Relaxed structures from a DFT study of MeCHO adsorbed on hydroxylated monoclinic HfO2(-111), with 2.3 terminal OH and 2.3 bridging OH per nm²

They can include metastable forms and reference structures, such as a clean host or a free molecule. Learned potentials proposed many of the starting structures, and made any amorphous part.

A slab (C2H16Hf36O79), relaxed in r2SCAN+rVV10 with the first 45 atoms held:
133
Lattice="11.8704 0 0 -4.9449 11.0328 0 0 0 32" pbc="T T F"
H 5.751 0.775 5.004
H 0.148 4.439 5
H 6.411 8.122 5.001
O 6.536 0.742 5.556
O 0.933 4.409 5.553
O 7.196 8.091 5.554
H 7.313 2.317 5.789
H 1.708 5.995 5.787
H -3.897 9.674 5.787
O 7.827 3.063 6.194
O 2.221 6.74 6.193
O -3.384 10.418 6.194
O 10.59 0.437 6.717
O 4.985 4.115 6.717
O -0.62 7.793 6.717
O 4.18 0.523 6.891
O -1.425 4.201 6.891
O 4.84 7.878 6.891
O 1.743 1.992 7.309
Hf 9.5 2.307 7.263
O 8.008 5.67 7.308
Hf 3.895 5.984 7.263
O 2.403 9.348 7.307
Hf -1.71 9.662 7.263
Hf 6.26 0.164 7.485
O 8.253 0.694 7.528
Hf 3.756 2.563 7.468
Hf 0.655 3.841 7.484
O 2.648 4.372 7.528
Hf -1.849 6.241 7.467
Hf 6.92 7.519 7.484
O -2.957 8.05 7.527
Hf 4.416 9.918 7.467
Hf 0.508 0.409 7.787
Hf 6.774 4.087 7.787
Hf 1.168 7.764 7.787
O 5.817 2.115 8.188
O 0.213 5.793 8.187
O 6.478 9.47 8.187
O -0.555 2.245 8.378
O 5.71 5.923 8.378
O 0.104 9.6 8.378
O 8.502 3.201 8.729
O 2.897 6.879 8.728
O -2.708 10.556 8.728
O 3.686 2.74 9.434
O -1.912 6.444 9.433
O 4.372 10.125 9.433
O 6.61 0.148 9.786
O 0.996 3.819 9.782
O 7.28 7.519 9.802
O 0.203 0.298 9.933
O 6.469 3.971 9.938
O 0.861 7.651 9.938
Hf 5.483 1.974 10.3
Hf -0.119 5.65 10.29
Hf 6.159 9.342 10.302
Hf -0.28 2.271 10.538
Hf 6.001 5.955 10.543
O 4.235 0.407 10.646
O -1.39 4.085 10.634
O 4.897 7.768 10.62
Hf 0.4 9.623 10.57
O 9.608 1.679 10.672
O 4.025 5.354 10.654
Hf 2.913 7.167 10.739
O -1.584 9.044 10.691
Hf 8.498 3.485 10.756
Hf -2.682 10.864 10.761
Hf 8.351 0.109 10.982
Hf 2.756 3.799 10.967
Hf -2.848 7.482 10.994
O 8.031 5.465 11.349
O 2.473 9.142 11.316
O 1.741 1.792 11.359
O 7.206 1.934 11.528
O 1.631 5.63 11.483
O -3.947 9.349 11.53
O 4.556 3.02 11.847
O -1.067 6.673 11.83
O 5.207 10.368 11.847
O -0.317 2.495 12.584
O 5.968 6.18 12.578
O 0.418 9.789 12.588
O 8.745 3.502 12.925
O 3.208 7.18 12.904
O 2.418 3.662 13.033
O -2.353 11.005 13.049
O -3.214 7.316 13.076
O 3.056 10.995 13.078
Hf 1.397 1.72 13.513
Hf 7.726 5.358 13.499
Hf 2.155 8.986 13.474
O -0.025 5.016 13.693
O 6.279 8.747 13.719
Hf 7.519 1.887 13.813
Hf 4.498 3.292 13.815
Hf 1.965 5.589 13.793
Hf -1.116 6.837 13.789
Hf -3.604 9.301 13.829
Hf 5.148 10.563 13.806
O 5.43 1.397 13.877
O 0.224 0.106 14.008
Hf -1.319 3.457 14.034
O 6.488 3.765 14.025
Hf 5.015 7.159 14.034
O 0.902 7.4 13.99
Hf -0.568 10.651 14.197
O -1.548 8.802 14.332
O 9.606 1.556 14.394
O 4.037 5.273 14.427
O -2.358 5.31 14.57
O 3.956 8.999 14.556
O 3.021 2.166 14.88
O 0.315 2.715 15.123
O 6.683 6.392 15.096
O 1.21 9.952 15.097
H 0.85 3.469 15.497
H 7.205 7.127 15.509
H 1.676 10.7 15.546
O 7.304 1.297 15.745
O 1.645 4.983 15.709
O -3.907 8.724 15.737
O 3.475 0.167 15.924
C 3.156 1.475 16.165
H 8.119 1.276 16.254
H 2.43 4.935 16.261
H -3.147 8.802 16.323
H 5.189 2.113 16.513
H 2.166 1.549 16.635
C 4.204 2.197 16.987
H 3.937 3.247 17.128
H 4.28 1.729 17.969

A slab (C2H16Hf36O79), relaxed in r2SCAN+rVV10 with the first 45 atoms held:
133
Lattice="11.8704 0 0 -4.9449 11.0328 0 0 0 32" pbc="T T F"
H 5.751 0.775 5.004
H 0.148 4.439 5
H 6.411 8.122 5.001
O 6.536 0.742 5.556
O 0.933 4.409 5.553
O 7.196 8.091 5.554
H 7.313 2.317 5.789
H 1.708 5.995 5.787
H -3.897 9.674 5.787
O 7.827 3.063 6.194
O 2.221 6.74 6.193
O -3.384 10.418 6.194
O 10.59 0.437 6.717
O 4.985 4.115 6.717
O -0.62 7.793 6.717
O 4.18 0.523 6.891
O -1.425 4.201 6.891
O 4.84 7.878 6.891
O 1.743 1.992 7.309
Hf 9.5 2.307 7.263
O 8.008 5.67 7.308
Hf 3.895 5.984 7.263
O 2.403 9.348 7.307
Hf -1.71 9.662 7.263
Hf 6.26 0.164 7.485
O 8.253 0.694 7.528
Hf 3.756 2.563 7.468
Hf 0.655 3.841 7.484
O 2.648 4.372 7.528
Hf -1.849 6.241 7.467
Hf 6.92 7.519 7.484
O -2.957 8.05 7.527
Hf 4.416 9.918 7.467
Hf 0.508 0.409 7.787
Hf 6.774 4.087 7.787
Hf 1.168 7.764 7.787
O 5.817 2.115 8.188
O 0.213 5.793 8.187
O 6.478 9.47 8.187
O -0.555 2.245 8.378
O 5.71 5.923 8.378
O 0.104 9.6 8.378
O 8.502 3.201 8.729
O 2.897 6.879 8.728
O -2.708 10.556 8.728
O 3.688 2.771 9.443
O -1.899 6.438 9.434
O 4.361 10.127 9.43
O 6.609 0.157 9.786
O 1.014 3.825 9.798
O 7.275 7.509 9.787
O 0.201 0.302 9.936
O 6.477 3.981 9.942
O 0.866 7.639 9.948
Hf 5.468 1.996 10.324
Hf -0.102 5.644 10.299
Hf 6.151 9.338 10.294
Hf -0.269 2.282 10.536
Hf 5.999 5.956 10.543
Hf 0.395 9.633 10.539
O 4.227 0.408 10.611
O -1.382 4.091 10.629
O 4.883 7.771 10.61
O 9.613 1.686 10.671
O 4.024 5.357 10.685
O -1.583 9.037 10.669
Hf -2.693 10.856 10.75
Hf 8.506 3.494 10.756
Hf 2.91 7.161 10.75
Hf 8.347 0.123 10.972
Hf 2.788 3.764 11.039
Hf -2.843 7.479 10.975
O 2.432 9.156 11.327
O 1.748 1.797 11.36
O 8.049 5.479 11.351
O 7.217 1.952 11.533
O 1.647 5.592 11.54
O -3.968 9.32 11.501
O -1.05 6.683 11.843
O 5.186 10.364 11.838
O 4.556 3.004 11.877
O -0.307 2.506 12.582
O 5.999 6.226 12.566
O 0.377 9.854 12.577
O 8.784 3.525 12.924
O 3.19 7.237 12.897
O -2.377 10.91 12.905
O -3.174 7.355 13.077
O 3.046 11.015 13.074
O 2.463 3.575 13.189
Hf 1.407 1.664 13.505
Hf 7.757 5.397 13.498
Hf 2.14 9.023 13.481
O -0.017 5.052 13.726
O 6.27 8.781 13.709
Hf 7.538 1.915 13.804
Hf 1.975 5.607 13.808
Hf -1.104 6.878 13.803
Hf -3.615 9.309 13.797
Hf 5.13 10.583 13.795
O 5.449 1.428 13.869
O 0.202 0.1 13.963
Hf 4.572 3.393 13.951
Hf -1.286 3.468 14.034
O 6.555 3.812 14.039
Hf 5.014 7.202 14.011
O 0.907 7.43 14.015
Hf -0.588 10.73 14.088
O 9.618 1.574 14.399
O 4.061 5.375 14.366
O -1.55 8.885 14.421
O -2.338 5.35 14.573
O 3.931 9.036 14.559
O 2.896 1.099 14.983
O 0.39 2.723 15.097
O 6.687 6.433 15.075
O 1.122 10.016 15.091
H 0.906 3.51 15.452
H 7.194 7.176 15.493
H 1.641 10.77 15.488
O 7.309 1.261 15.72
O 1.723 4.955 15.709
O 7.947 8.749 15.724
O 3.894 2.985 15.79
H 2.551 4.687 16.13
H 8.118 1.221 16.237
C 3.231 1.849 16.179
H -3.141 8.708 16.279
H 5.064 0.833 16.663
H 2.274 2.106 16.654
C 4.072 0.988 17.097
H 3.581 0.034 17.304
H 4.225 1.508 18.043

A slab (C2H16Hf36O79), relaxed in r2SCAN+rVV10 with the first 45 atoms held:
133
Lattice="11.8704 0 0 -4.9449 11.0328 0 0 0 32" pbc="T T F"
H 5.751 0.775 5.004
H 0.148 4.439 5
H 6.411 8.122 5.001
O 6.536 0.742 5.556
O 0.933 4.409 5.553
O 7.196 8.091 5.554
H 7.313 2.317 5.789
H 1.708 5.995 5.787
H -3.897 9.674 5.787
O 7.827 3.063 6.194
O 2.221 6.74 6.193
O -3.384 10.418 6.194
O 10.59 0.437 6.717
O 4.985 4.115 6.717
O -0.62 7.793 6.717
O 4.18 0.523 6.891
O -1.425 4.201 6.891
O 4.84 7.878 6.891
O 1.743 1.992 7.309
Hf 9.5 2.307 7.263
O 8.008 5.67 7.308
Hf 3.895 5.984 7.263
O 2.403 9.348 7.307
Hf -1.71 9.662 7.263
Hf 6.26 0.164 7.485
O 8.253 0.694 7.528
Hf 3.756 2.563 7.468
Hf 0.655 3.841 7.484
O 2.648 4.372 7.528
Hf -1.849 6.241 7.467
Hf 6.92 7.519 7.484
O -2.957 8.05 7.527
Hf 4.416 9.918 7.467
Hf 0.508 0.409 7.787
Hf 6.774 4.087 7.787
Hf 1.168 7.764 7.787
O 5.817 2.115 8.188
O 0.213 5.793 8.187
O 6.478 9.47 8.187
O -0.555 2.245 8.378
O 5.71 5.923 8.378
O 0.104 9.6 8.378
O 8.502 3.201 8.729
O 2.897 6.879 8.728
O -2.708 10.556 8.728
O 3.698 2.771 9.434
O -1.907 6.451 9.439
O 4.364 10.122 9.434
O 6.613 0.147 9.781
O 1.005 3.83 9.792
O 7.282 7.504 9.797
O 0.207 0.297 9.942
O 6.47 3.978 9.939
O 0.866 7.656 9.941
Hf 5.49 1.976 10.293
Hf -0.129 5.667 10.318
Hf 6.159 9.329 10.297
Hf -0.267 2.28 10.545
Hf 6.002 5.959 10.543
Hf 0.392 9.633 10.543
O 4.221 0.415 10.608
O -1.385 4.088 10.616
O 4.886 7.77 10.609
O 9.626 1.679 10.675
O 4.02 5.36 10.676
Hf 2.909 7.172 10.746
O -1.582 9.038 10.69
Hf 8.509 3.492 10.752
Hf -2.7 10.85 10.751
Hf 8.363 0.119 10.979
Hf 2.753 3.798 10.982
Hf -2.828 7.463 11.017
O 2.434 9.152 11.348
O 1.769 1.799 11.353
O 8.033 5.469 11.363
O 7.23 1.944 11.5
O 1.633 5.63 11.51
O -3.969 9.303 11.521
O 4.545 3.003 11.848
O -1.061 6.661 11.882
O 5.212 10.358 11.85
O -0.276 2.544 12.578
O 5.98 6.221 12.573
O 0.395 9.923 12.568
O 8.794 3.497 12.906
O 3.211 7.209 12.913
O -2.412 10.903 12.916
O 2.418 3.664 13.088
O -3.181 7.332 13.121
O 3.091 11.019 13.081
Hf 1.47 1.688 13.507
Hf 7.727 5.347 13.507
Hf 2.136 9.045 13.489
O 5.596 1.399 13.752
Hf 7.588 1.924 13.802
Hf 4.492 3.214 13.808
O -0.005 5.074 13.799
Hf 1.979 5.619 13.778
O 6.252 8.755 13.76
Hf -3.621 9.293 13.804
Hf 5.153 10.57 13.812
Hf -1.135 6.892 13.92
O 0.909 7.469 13.944
O 0.24 0.103 14.011
Hf -1.271 3.47 14.036
O 6.502 3.77 14.009
Hf 5.009 7.148 14.035
Hf -0.605 10.832 14.025
O 9.664 1.569 14.419
O 4.052 5.245 14.405
O -1.555 8.968 14.388
O 3.26 1.674 14.578
O 9.492 5.278 14.551
O 3.914 9.021 14.58
O 0.418 2.717 15.114
O 6.676 6.387 15.102
O 1.071 10.057 15.107
H 0.924 3.457 15.517
H 7.2 7.137 15.492
H 1.591 10.811 15.494
O 7.311 1.322 15.734
O -3.885 8.673 15.732
O 1.748 5.164 15.779
H 2.61 5.06 16.194
O -0.772 6.832 16.173
H -3.076 8.587 16.243
H 8.117 1.278 16.254
H 1.066 7.634 16.28
C 0.243 7.124 16.794
C 0.374 6.887 18.247
H 1.281 6.305 18.423
H -0.495 6.374 18.651
H 0.521 7.849 18.747
